Relaxed crystal structures

Ag2PtZrO5 (P4/mcc), relaxed in r2SCAN:
{"group": "P4/mcc", "cell": {"a": 5.488, "c": 8.128}, "sites": [["Ag", "4f", 0, 0.5, 0.25], ["Pt", "2b", 0, 0, 0], ["Zr", "2d", 0.5, 0.5, 0], ["O", "2c", 0.5, 0.5, 0.25], ["O", "8m", 0.1665, 0.3078, 0]]}

Ag2PtZrO5 (C2/m), relaxed in r2SCAN:
{"group": "C2/m", "cell": {"a": 5.634, "b": 15.798, "c": 6.653, "beta": 107.96}, "sites": [["Ag", "2a", 0, 0, 0], ["Ag", "2d", 0.5, 0, 0.5], ["Ag", "4h", 0, 0.0934, 0.5], ["Zr", "4g", 0, 0.1964, 0], ["Pt", "4g", 0, 0.3992, 0], ["O", "4i", 0.4296, 0, 0.1655], ["O", "8j", 0.8615, 0.1122, 0.1783], ["O", "8j", 0.3953, 0.1982, 0.1558]]}

Ag2PtZrO5 (P21/c), relaxed in r2SCAN:
{"group": "P2_1/c", "cell": {"a": 15.747, "b": 5.438, "c": 5.318, "beta": 88.43}, "sites": [["Zr", "4e", 0.0691, 0.9377, 0.7486], ["Pt", "4e", 0.2401, 0.1043, 0.0072], ["O", "4e", 0.0158, 0.2369, 0.5047], ["O", "4e", 0.1354, 0.8732, 0.0964], ["O", "4e", 0.1779, 0.3726, 0.1881], ["O", "4e", 0.3018, 0.8374, 0.8701], ["O", "4e", 0.3134, 0.3462, 0.8194], ["Ag", "4e", 0.3971, 0.6348, 0.0733], ["Ag", "4e", 0.4535, 0.1536, 0.1653]]}

PtZrO4 (P21/c), relaxed in r2SCAN:
{"group": "P2_1/c", "cell": {"a": 10.329, "b": 5.321, "c": 5.289, "beta": 81.33}, "sites": [["Zr", "4e", 0.1093, 0.9411, 0.7206], ["Pt", "4e", 0.3754, 0.1022, 0.9243], ["O", "4e", 0.0229, 0.2401, 0.5002], ["O", "4e", 0.2167, 0.8581, 0.0322], ["O", "4e", 0.2726, 0.3507, 0.1379], ["O", "4e", 0.5339, 0.9104, 0.7586]]}

Ag2PtZrO5 (C2/m), relaxed in r2SCAN:
{"group": "C2/m", "cell": {"a": 16.361, "b": 3.165, "c": 11.849, "beta": 129.51}, "sites": [["Ag", "4i", 0.1461, 0, 0.4045], ["Ag", "4i", 0.2634, 0, 0.7179], ["Pt", "2a", 0, 0, 0], ["Pt", "2d", 0, 0.5, 0.5], ["Zr", "4i", 0.3681, 0, 0.1231], ["O", "4i", 0.0935, 0, 0.9498], ["O", "4i", 0.0983, 0, 0.5749], ["O", "4i", 0.2163, 0, 0.8826], ["O", "4i", 0.4284, 0, 0.8611], ["O", "4i", 0.4962, 0, 0.6663]]}

Ag2PtZrO5 (Pnma), relaxed in r2SCAN:
{"group": "Pnma", "cell": {"a": 12.593, "b": 3.179, "c": 11.938}, "sites": [["Zr", "4c", 0.1171, 0.25, 0.9766], ["Pt", "4c", 0.1897, 0.75, 0.7071], ["O", "4c", 0.0556, 0.75, 0.0696], ["O", "4c", 0.1357, 0.75, 0.8639], ["O", "4c", 0.2622, 0.25, 0.0477], ["O", "4c", 0.2772, 0.25, 0.7559], ["O", "4c", 0.0972, 0.25, 0.6635], ["Ag", "4c", 0.4403, 0.25, 0.7776], ["Ag", "4c", 0.3879, 0.75, 0.9648]]}

Ag2PtZrO5 (Cmcm), relaxed in r2SCAN:
{"group": "Cmcm", "cell": {"a": 3.167, "b": 17.87, "c": 17.285}, "sites": [["Pt", "4a", 0, 0, 0], ["Pt", "4c", 0, 0.2727, 0.25], ["Zr", "8f", 0, 0.8061, 0.0617], ["O", "8f", 0, 0.3074, 0.9845], ["O", "8f", 0, 0.2736, 0.1352], ["O", "8f", 0, 0.9174, 0.0773], ["O", "8f", 0, 0.5403, 0.0601], ["O", "4c", 0, 0.8449, 0.25], ["O", "4c", 0, 0.6979, 0.25], ["Ag", "8f", 0, 0.6214, 0.1507], ["Ag", "8f", 0, 0.4542, 0.1719]]}

Ag2PtZrO5 (Pnma), relaxed in r2SCAN:
{"group": "Pnma", "cell": {"a": 13.086, "b": 3.193, "c": 11.7}, "sites": [["Pt", "4c", 0.1008, 0.25, 0.9841], ["Zr", "4c", 0.2022, 0.75, 0.7136], ["O", "4c", 0.046, 0.75, 0.0768], ["O", "4c", 0.143, 0.75, 0.8895], ["O", "4c", 0.2392, 0.25, 0.053], ["O", "4c", 0.2917, 0.25, 0.7692], ["O", "4c", 0.1041, 0.25, 0.674], ["Ag", "4c", 0.4487, 0.25, 0.7929], ["Ag", "4c", 0.3458, 0.75, 0.9571]]}

Ag2PtZrO5 (Pmn21), relaxed in r2SCAN:
{"group": "Pmn2_1", "cell": {"a": 3.193, "b": 12.817, "c": 11.827}, "sites": [["Zr", "2a", 0, 0.8611, 0.977], ["Pt", "2a", 0, 0.0569, 0.2112], ["O", "2a", 0, 0.2033, 0.5739], ["O", "2a", 0, 0.1206, 0.3656], ["O", "2a", 0, -0.0025, 0.0565], ["O", "2a", 0, 0.0262, 0.7669], ["O", "2a", 0, 0.8555, 0.6605], ["Ag", "2a", 0, 0.1879, 0.782], ["Ag", "2a", 0, 0.8786, 0.4624], ["Pt", "2a", 0, 0.3555, 0.5187], ["Zr", "2a", 0, 0.5534, 0.2906], ["O", "2a", 0, 0.6949, 0.9261], ["O", "2a", 0, 0.604, 0.1144], ["O", "2a", 0, 0.4986, 0.4533], ["O", "2a", 0, 0.5389, 0.7405], ["O", "2a", 0, 0.344, 0.8251], ["Ag", "2a", 0, 0.6991, 0.7148], ["Ag", "2a", 0, 0.3987, 0.049]]}

Na2PtZrO5 (Pnma), relaxed in r2SCAN:
{"group": "Pnma", "cell": {"a": 11.464, "b": 3.232, "c": 11.713}, "sites": [["Zr", "4c", 0.1199, 0.25, 0.9408], ["Pt", "4c", 0.1441, 0.75, 0.6751], ["O", "4c", 0.0775, 0.75, 0.0405], ["O", "4c", 0.0637, 0.75, 0.8236], ["O", "4c", 0.2784, 0.25, 0.0121], ["O", "4c", 0.2261, 0.25, 0.752], ["O", "4c", 0.0444, 0.25, 0.6229], ["Na", "4c", 0.4158, 0.25, 0.7229], ["Na", "4c", 0.3976, 0.75, 0.9433]]}

Na2PtZrO5 (Pnma), relaxed in r2SCAN:
{"group": "Pnma", "cell": {"a": 13.565, "b": 3.171, "c": 11.848}, "sites": [["Pt", "4c", 0.0969, 0.25, 0.9961], ["Zr", "4c", 0.2196, 0.75, 0.7382], ["O", "4c", 0.0377, 0.75, 0.082], ["O", "4c", 0.1446, 0.75, 0.9068], ["O", "4c", 0.2191, 0.25, 0.0846], ["O", "4c", 0.305, 0.25, 0.8118], ["O", "4c", 0.128, 0.25, 0.691], ["Na", "4c", 0.4679, 0.25, 0.7672], ["Na", "4c", 0.3039, 0.75, 0.987]]}

Ag2PtZrO5 (Pnma), relaxed in r2SCAN:
{"group": "Pnma", "cell": {"a": 12.134, "b": 3.095, "c": 12.495}, "sites": [["Ag", "4c", 0.0988, 0.25, 0.0263], ["Ag", "4c", 0.1094, 0.25, 0.5115], ["Pt", "4c", 0.4372, 0.25, 0.7605], ["Zr", "4c", 0.3115, 0.25, 0.2714], ["O", "4c", 0.0026, 0.25, 0.1746], ["O", "4c", 0.0911, 0.25, 0.6791], ["O", "4c", 0.1277, 0.25, 0.3436], ["O", "4c", 0.1837, 0.25, 0.8804], ["O", "4c", 0.289, 0.25, 0.6923]]}

Na2PtZrO5 (Pnma), relaxed in r2SCAN:
{"group": "Pnma", "cell": {"a": 12.336, "b": 3.047, "c": 11.343}, "sites": [["Na", "4c", 0.1156, 0.75, 0.0254], ["Na", "4c", 0.118, 0.75, 0.5204], ["Pt", "4c", 0.4847, 0.25, 0.7666], ["Zr", "4c", 0.2718, 0.25, 0.2882], ["O", "4c", -0.0335, 0.25, 0.1603], ["O", "4c", 0.1406, 0.25, 0.6812], ["O", "4c", 0.0643, 0.25, 0.3727], ["O", "4c", 0.2189, 0.25, 0.9135], ["O", "4c", 0.3315, 0.25, 0.7105]]}
